Relaxed crystal structures

HfIr2Pt (P4/mmm), relaxed in PBE:
{"group": "P4/mmm", "cell": {"a": 4.009, "c": 3.936}, "sites": [["Hf", "1a", 0, 0, 0], ["Pt", "1c", 0.5, 0.5, 0], ["Ir", "2e", 0, 0.5, 0.5]]}
